Relaxed point defects in Zn2HfO4 (C2/m)

Each is one defect in a periodic cell, named by the atoms that it adds and removes. Nearby atoms may have rearranged, and its site needn't be the most stable one. Unless it was free, the lattice is the bulk crystal's, which may come from another functional.

One interstitial Ga atom (GaHf9O36Zn18, charge +3), loosely relaxed in r2SCAN:
64
Lattice="0 9.7439 0 7.0493 4.8719 -5.0093 -9.5037 0 -4.9152" pbc="T T T"
O -3.429 6.496 -9.023
O -1.419 4.884 -8.167
O -1.417 8.106 -8.167
O -1.421 11.366 -8.145
Zn -4.94 3.247 -7.969
Zn -4.941 9.742 -7.97
Zn 0.623 11.367 -7.983
Zn 0.611 4.909 -7.91
Zn -4.984 6.495 -7.911
Zn 0.615 8.079 -7.908
Ga -2.088 6.496 -7.601
Zn -1.543 9.761 -6.996
Zn -1.546 12.972 -7
O -5.025 4.867 -6.801
O -5.022 8.12 -6.802
O 0.478 9.731 -6.843
O -5.072 11.366 -6.831
O 0.475 13.001 -6.841
O 0.448 6.492 -6.736
O -2.695 6.499 -5.829
O -2.893 3.252 -5.677
O 2.708 4.821 -5.713
O 2.716 8.172 -5.713
O -2.89 9.737 -5.676
O 2.61 11.367 -5.716
O -8.407 1.626 -5.641
O -8.39 4.89 -5.635
O -8.384 8.105 -5.627
Zn -0.89 6.473 -5.162
Hf 1.825 6.502 -5.069
Hf -4.002 11.363 -5.052
Hf -4.072 4.808 -4.966
Hf -4.071 8.184 -4.966
Hf 1.495 9.762 -5.042
Hf 7.002 11.369 -4.984
Hf 1.493 12.966 -5.041
O 0.31 5.007 -4.42
O 0.308 7.978 -4.425
O 5.91 9.712 -4.388
O 0.363 11.362 -4.379
O 5.911 13.024 -4.386
O -5.137 3.241 -4.291
O -5.093 6.495 -4.346
O -5.141 9.744 -4.291
O -2.891 4.924 -3.259
O -2.897 8.072 -3.255
O -2.998 1.623 -3.21
O 2.5 3.277 -3.228
O 2.55 6.496 -3.194
O 2.5 9.712 -3.227
Zn -0.987 1.625 -3.068
Zn -0.843 4.863 -2.868
Zn -0.853 8.132 -2.886
Zn -3.107 3.293 -2.163
Zn -3.108 9.702 -2.158
Zn 2.403 11.366 -2.109
Zn 2.45 4.856 -2.046
Zn -3.086 6.496 -2.049
Zn 2.451 8.133 -2.044
O -1.072 3.206 -1.859
O -1.069 9.784 -1.861
O -1.048 6.5 -1.811
Hf 0.016 3.304 -0.15
Hf 0.016 9.688 -0.151

One interstitial Ga atom (GaHf9O36Zn18, charge +1), loosely relaxed in r2SCAN:
64
Lattice="0 9.7439 0 7.0493 4.8719 -5.0093 -9.5037 0 -4.9152" pbc="T T T"
O -1.583 8.101 -8.264
O -1.395 4.887 -8.169
O -1.391 11.307 -8.173
Zn 0.647 4.87 -7.968
Zn 0.651 11.322 -7.969
Zn -4.935 3.24 -7.861
Zn -4.955 6.444 -7.784
Zn -4.951 9.769 -7.779
Zn 1.206 8.1 -7.452
Zn -1.5 6.531 -7.057
Zn -1.5 9.664 -7.051
Zn -1.492 12.966 -7.073
O 0.537 12.969 -6.857
O 0.483 6.451 -6.76
O 0.481 9.747 -6.757
O -5.068 4.828 -6.684
O -5.061 8.106 -6.733
O -5.067 11.389 -6.686
O 2.615 8.106 -5.79
O -2.797 3.231 -5.705
O -2.814 6.518 -5.682
O -2.81 9.694 -5.678
O 2.687 11.333 -5.654
O 2.684 4.878 -5.648
O -8.407 8.106 -5.545
Hf -3.854 4.88 -4.984
Hf 6.601 8.105 -5.006
Hf -3.859 11.324 -4.983
Hf 6.996 11.371 -5.002
Hf 1.553 12.973 -5.043
Hf 6.997 14.584 -5.004
Hf 1.532 6.445 -4.926
Hf -3.969 8.108 -4.937
Hf 1.537 9.765 -4.928
Ga -7.127 3.238 -4.746
O 5.717 6.404 -4.365
O 5.717 9.801 -4.361
O 0.414 4.835 -4.336
O -5.06 6.454 -4.293
O 0.425 8.104 -4.328
O -5.066 9.751 -4.293
O 0.413 11.371 -4.335
O 5.881 12.977 -4.309
O -4.786 3.23 -4.038
O -2.865 1.536 -3.169
O 2.553 3.238 -3.216
O -2.86 4.93 -3.175
O 2.508 6.48 -3.111
O -2.94 8.107 -3.142
O 2.507 9.742 -3.111
Zn -0.868 1.573 -2.958
Zn -0.864 4.893 -2.955
Zn -0.908 8.107 -2.987
Zn -3.093 3.235 -2.174
Zn 2.361 4.824 -2.041
Zn -3.042 6.493 -1.996
Zn 2.412 8.112 -1.979
Zn -3.045 9.715 -1.989
Zn 2.365 11.397 -2.039
O -1.102 3.231 -1.888
O -1 6.509 -1.828
O -1 9.703 -1.828
O 0.958 1.699 -0.687
O 0.95 4.772 -0.696

One interstitial Ga atom (GaHf9O36Zn18, charge -1), loosely relaxed in r2SCAN:
64
Lattice="0 9.7439 0 7.0493 4.8719 -5.0093 -9.5037 0 -4.9152" pbc="T T T"
O -1.454 4.927 -8.128
O -1.419 11.305 -8.148
Zn 0.621 4.976 -7.943
Zn 0.64 8.125 -7.872
O -2.307 8.16 -7.947
Zn 0.63 11.304 -7.946
Zn -4.796 3.29 -7.83
Zn -4.859 9.721 -7.825
Zn -5.02 6.455 -7.743
Zn -1.502 12.988 -7.08
Zn -1.585 6.593 -7.039
Zn -1.563 9.682 -7.005
O 0.526 13.007 -6.913
O -4.63 11.355 -6.832
O 0.402 6.514 -6.685
O -5.079 8.129 -6.689
O 0.453 9.734 -6.727
O -5.048 4.837 -6.63
O 2.61 4.963 -5.776
O 2.687 8.123 -5.651
O 2.65 11.341 -5.736
O -2.709 3.305 -5.633
O -8.511 4.682 -5.546
O -2.798 6.536 -5.549
O -8.386 8.126 -5.525
O -2.717 9.694 -5.471
O -8.736 1.728 -5.391
Hf 1.56 13.01 -5.103
Ga -7.149 2.928 -5.029
Hf 6.951 4.837 -4.986
Hf 1.539 6.511 -4.953
Hf 1.572 9.762 -4.97
Hf -3.816 11.363 -4.952
Hf -3.855 4.892 -4.91
Hf -3.958 8.134 -4.895
Hf 6.492 8.06 -4.918
O 5.608 9.888 -4.543
O 5.507 6.314 -4.418
O 5.908 12.93 -4.36
O 0.452 4.829 -4.299
O -5.074 6.482 -4.258
O 0.443 8.158 -4.301
O -5.081 9.816 -4.283
O 0.477 11.422 -4.298
O -4.68 3.238 -3.974
O 2.792 3.345 -3.49
O -2.8 1.552 -3.155
O -2.85 4.969 -3.116
O 2.449 6.476 -3.058
O -2.955 8.121 -3.079
O 2.566 9.824 -3.118
Zn -0.922 8.13 -3.014
Zn -0.82 1.633 -2.929
Zn -0.865 4.848 -2.947
Zn -3.224 3.239 -2.198
Zn 2.613 11.537 -2.161
Zn 2.338 4.722 -2.1
Zn 2.395 8.181 -1.995
Zn -3.002 9.765 -1.975
O -1.163 3.246 -1.859
Zn -2.962 6.508 -1.933
O -0.913 6.524 -1.878
O -0.961 9.711 -1.849
Hf -0.016 6.448 -0.022

One interstitial Ga atom (GaHf9O36Zn18, atomic moments summing to 0.7 μB), loosely relaxed in r2SCAN:
64
Lattice="0 9.7439 0 7.0493 4.8719 -5.0093 -9.5037 0 -4.9152" pbc="T T T"
O -1.407 4.926 -8.163
O -1.409 11.312 -8.161
O -1.997 8.119 -8.114
Zn 0.644 4.928 -7.959
Zn 0.643 11.313 -7.958
Zn -4.903 3.251 -7.845
Zn -4.974 6.447 -7.774
Zn -4.955 9.776 -7.796
Zn 0.899 8.135 -7.688
Zn -1.485 12.991 -7.09
Zn -1.53 6.564 -7.038
Zn -1.525 9.671 -7.036
O 0.539 12.994 -6.886
O -5.045 4.837 -6.672
O 0.462 6.482 -6.723
O -5.059 8.119 -6.731
O 0.463 9.773 -6.708
O -4.983 11.386 -6.703
O -2.762 3.259 -5.705
O 2.681 4.904 -5.682
O 2.659 8.126 -5.721
O 2.685 11.346 -5.676
O -2.801 6.534 -5.616
O -2.784 9.705 -5.602
O -8.598 1.747 -5.537
O -8.55 4.733 -5.538
O -8.399 8.115 -5.523
Hf 1.551 12.993 -5.064
Hf -3.85 4.89 -4.962
Hf 6.987 4.852 -5
Hf 1.561 6.486 -4.952
Hf 6.508 8.104 -4.967
Hf -3.841 11.35 -4.967
Hf 6.993 11.367 -5.001
Hf -3.968 8.122 -4.924
Hf 1.563 9.764 -4.936
Ga -7.166 3.245 -4.837
O 5.613 6.355 -4.423
O 5.622 9.865 -4.447
O 0.438 4.846 -4.327
O -5.071 6.468 -4.286
O 0.441 8.122 -4.323
O -5.068 9.778 -4.287
O 0.435 11.4 -4.326
O 5.889 12.981 -4.317
O -4.657 3.244 -3.973
O 2.618 3.252 -3.301
O -2.829 1.524 -3.165
O -2.839 4.98 -3.164
O 2.482 6.471 -3.082
O -2.934 8.119 -3.124
O 2.487 9.788 -3.069
Zn -0.864 4.883 -2.966
Zn -0.902 8.12 -3.007
Zn -0.85 1.612 -2.95
Zn -3.183 3.249 -2.225
Zn 2.34 4.781 -2.066
Zn -3.001 6.511 -1.966
Zn 2.403 8.125 -1.978
Zn -3.009 9.733 -1.977
Zn 2.394 11.471 -2.016
O -1.146 3.252 -1.889
O -0.949 6.523 -1.847
O -0.959 9.708 -1.843

One interstitial Ga atom (GaHf9O36Zn18, charge +2, atomic moments summing to 0.7 μB), loosely relaxed in r2SCAN:
64
Lattice="0 9.7439 0 7.0493 4.8719 -5.0093 -9.5037 0 -4.9152" pbc="T T T"
O -3.449 6.496 -9.055
O -1.427 4.907 -8.173
O -1.423 8.084 -8.176
O -1.426 11.368 -8.125
Zn -4.933 3.244 -7.97
Zn -4.933 9.746 -7.97
Zn 0.62 11.366 -7.975
Zn 0.607 4.933 -7.895
Zn -4.985 6.496 -7.893
Zn 0.612 8.054 -7.897
Ga -2.145 6.498 -7.606
Zn -1.529 9.74 -6.996
Zn -1.534 12.992 -6.993
O -5.048 4.85 -6.807
O -5.046 8.139 -6.808
O 0.496 9.723 -6.846
O -5.045 11.365 -6.831
O 0.491 13.007 -6.843
O 0.471 6.493 -6.697
O -2.855 6.499 -5.909
O -8.415 1.627 -5.651
O -2.895 3.254 -5.679
O 2.763 4.832 -5.682
O 2.764 8.159 -5.679
O -2.887 9.737 -5.682
O 2.65 11.368 -5.701
O -8.363 4.894 -5.61
O -8.363 8.1 -5.608
Zn -0.941 6.485 -5.128
Hf -4.092 4.806 -4.975
Hf 1.812 6.495 -5.036
Hf -4.09 8.193 -4.976
Hf 1.525 9.759 -5.035
Hf -4.003 11.359 -5.046
Hf 7.013 11.366 -4.985
Hf 1.523 12.974 -5.036
O 0.433 4.933 -4.377
O -5.125 6.497 -4.363
O 0.431 8.053 -4.385
O 5.92 9.708 -4.378
O 0.381 11.364 -4.39
O 5.923 13.026 -4.376
O -5.169 3.223 -4.313
O -5.176 9.761 -4.309
O -2.981 1.623 -3.215
O 2.525 3.248 -3.218
O -2.975 4.903 -3.235
O 2.557 6.496 -3.162
O -2.973 8.091 -3.237
O 2.524 9.743 -3.217
Zn -0.966 1.624 -3.074
Zn -0.908 4.919 -2.965
Zn -0.909 8.07 -2.976
Zn -3.098 3.278 -2.149
Zn 2.434 4.838 -2.063
Zn -3.083 6.496 -2.053
Zn 2.436 8.152 -2.06
Zn -3.096 9.712 -2.148
Zn 2.429 11.367 -2.085
O -1.048 3.239 -1.898
O -1.044 9.747 -1.9
O -1.067 6.498 -1.765
Hf 0.011 3.318 -0.175
Hf 0.012 9.676 -0.176
